Relaxed structures from a DFT study of Cd on Zn's site at the intrinsic stacking fault on (111) in ZnSe (F-43m)

They can include metastable forms and reference structures, such as a clean host or a free molecule. Learned potentials proposed many of the starting structures, and made any amorphous part.

A guest at one site (CdSe96Zn95), relaxed in r2SCAN:
192
Lattice="12.0207 -6.9402 0 0 13.8803 0 0 0 26.1967" pbc="T T T"
Se 6.011 -3.47 2.442
Se 10.018 -3.467 2.443
Se 4.008 -0.001 2.443
Se 8.014 0.001 2.446
Se 2.003 3.473 2.443
Se 6.01 3.471 2.443
Se 10.015 3.47 2.443
Se 0 6.941 2.442
Se 4.007 6.941 2.446
Se 8.012 6.939 2.443
Se 2.005 10.411 2.443
Se 0 0.001 2.602
Zn 8.014 -4.626 3.26
Zn 2.027 -1.169 3.299
Zn 6.011 -1.157 3.263
Zn 10.017 -1.155 3.263
Zn 0 2.341 3.3
Zn 4.006 2.314 3.26
Zn 8.013 2.314 3.263
Zn 2.003 5.785 3.263
Zn 6.009 5.784 3.263
Zn 9.994 5.77 3.3
Zn 0 9.255 3.26
Zn 4.008 9.254 3.263
Se 8.015 -4.627 5.714
Se 2.016 -1.164 5.747
Se 6.013 -1.158 5.717
Se 10.018 -1.153 5.717
Se 0 2.329 5.747
Se 4.006 2.313 5.714
Se 8.011 2.313 5.717
Se 2.003 5.787 5.717
Se 6.008 5.782 5.717
Se 10.004 5.777 5.747
Se 0 9.256 5.714
Se 4.01 9.253 5.717
Zn 10.015 -5.782 6.54
Zn 4.019 -2.32 6.549
Zn 8.017 -2.313 6.532
Zn 2.005 1.158 6.54
Zn 6.008 1.155 6.532
Zn 10.016 1.16 6.532
Zn 0 4.642 6.549
Zn 4.004 4.627 6.532
Zn 8.001 4.62 6.549
Zn 2.004 8.1 6.532
Zn 6.012 8.095 6.532
Zn 0 11.566 6.54
Se 10.016 -5.782 8.993
Se 4.012 -2.316 8.998
Se 8.015 -2.313 8.986
Se 2.005 1.158 8.993
Se 6.01 1.157 8.986
Se 10.017 1.159 8.986
Se 0 4.634 8.998
Se 4.006 4.627 8.986
Se 8.009 4.624 8.998
Se 2.004 8.099 8.986
Se 6.011 8.097 8.986
Se 0 11.566 8.993
Zn 6.016 -3.472 9.813
Zn 10.017 -3.468 9.811
Zn 0 0.001 9.811
Zn 4.008 0 9.811
Zn 8.014 0.001 9.807
Zn 2.004 3.472 9.811
Zn 6.005 3.468 9.813
Zn 10.016 3.47 9.811
Zn 0 6.947 9.813
Zn 4.007 6.941 9.807
Zn 8.013 6.941 9.811
Zn 2.004 10.41 9.811
Se 6.012 -3.471 12.27
Se 10.017 -3.469 12.268
Se 0 0.001 12.268
Se 4.007 0.001 12.268
Se 8.014 0.001 12.266
Se 2.004 3.471 12.268
Se 6.008 3.47 12.27
Se 10.017 3.47 12.268
Se 0 6.943 12.27
Se 4.007 6.941 12.266
Se 8.013 6.941 12.268
Se 2.003 10.41 12.268
Zn 10.017 -5.783 13.091
Zn 4.007 -2.313 13.088
Zn 8.014 -2.312 13.092
Zn 2.003 1.157 13.091
Zn 6.011 1.156 13.092
Zn 10.016 1.157 13.092
Zn 0 4.628 13.088
Zn 4.006 4.629 13.092
Zn 8.013 4.627 13.088
Zn 2.005 8.097 13.092
Zn 6.009 8.096 13.092
Zn 0 11.568 13.091
Se 10.017 -5.783 15.548
Se 4.005 -2.312 15.544
Se 8.013 -2.312 15.549
Se 2.003 1.157 15.548
Se 6.011 1.157 15.549
Se 10.017 1.157 15.549
Se 0 4.625 15.544
Se 4.007 4.628 15.549
Se 8.016 4.629 15.544
Se 2.004 8.097 15.549
Se 6.009 8.097 15.549
Se 0 11.568 15.548
Zn 6.007 -3.468 16.361
Zn 10.018 -3.469 16.364
Zn 0 0.001 16.367
Zn 4.007 0 16.364
Zn 8.014 0.001 16.37
Zn 2.003 3.471 16.364
Zn 6.014 3.473 16.361
Zn 10.017 3.471 16.364
Zn 0 6.937 16.361
Zn 4.007 6.941 16.37
Zn 8.014 6.941 16.364
Zn 2.004 10.411 16.364
Se 6.001 -3.464 18.812
Se 10.017 -3.471 18.816
Se 0 0.001 18.819
Se 4.006 0.002 18.816
Se 8.014 0.001 18.822
Se 2.004 3.47 18.816
Se 6.019 3.476 18.812
Se 10.019 3.471 18.816
Se 0 6.93 18.812
Se 4.007 6.941 18.822
Se 8.014 6.942 18.816
Se 2.002 10.411 18.816
Zn 8.004 -4.621 19.618
Zn 2.004 -1.156 19.634
Zn 6.008 -1.154 19.636
Zn 10.016 -1.159 19.636
Zn 0 2.314 19.634
Zn 4.016 2.32 19.618
Zn 8.017 2.315 19.636
Zn 2.004 5.781 19.636
Zn 6.013 5.787 19.636
Zn 10.017 5.784 19.634
Zn 0 9.243 19.618
Zn 4.003 9.255 19.636
Se 7.992 -4.614 22.066
Se 2.002 -1.155 22.088
Se 6.005 -1.152 22.09
Se 10.016 -1.163 22.09
Se 0 2.312 22.088
Se 4.028 2.326 22.066
Se 8.02 2.317 22.09
Se 2.004 5.777 22.09
Se 6.016 5.788 22.09
Se 10.019 5.785 22.088
Se 0 9.23 22.066
Se 4 9.257 22.09
Zn 9.994 -5.769 22.87
Zn 4.004 -2.311 22.911
Zn 8.007 -2.309 22.906
Zn 2.026 1.17 22.871
Zn 6.016 1.161 22.905
Zn 10.017 1.15 22.906
Zn 0 4.624 22.91
Zn 4.013 4.631 22.906
Zn 8.017 4.629 22.91
Zn 2.003 8.09 22.905
Zn 6.004 8.101 22.906
Zn 0 11.541 22.871
Se 9.891 -5.71 25.31
Se 2.13 1.23 25.31
Se 0 11.422 25.31
Se 4.002 -2.31 25.366
Se 7.992 -2.297 25.36
Se 10.014 1.131 25.36
Se 6.035 1.168 25.36
Se 0 4.622 25.366
Se 4.028 4.643 25.36
Se 8.019 4.63 25.366
Se 2.007 8.071 25.36
Se 5.986 8.108 25.36
Zn 6.003 -3.465 26.185
Zn 9.995 -3.434 26.185
Cd 0 0 26.187
Zn 4.048 0.002 26.184
Zn 8.014 0.001 26.189
Zn 9.998 3.434 26.184
Zn 2.025 3.506 26.184
Zn 6.017 3.475 26.185
Zn 0 6.933 26.185
Zn 4.007 6.941 26.189
Zn 7.972 6.942 26.184
Zn 2.023 10.374 26.185
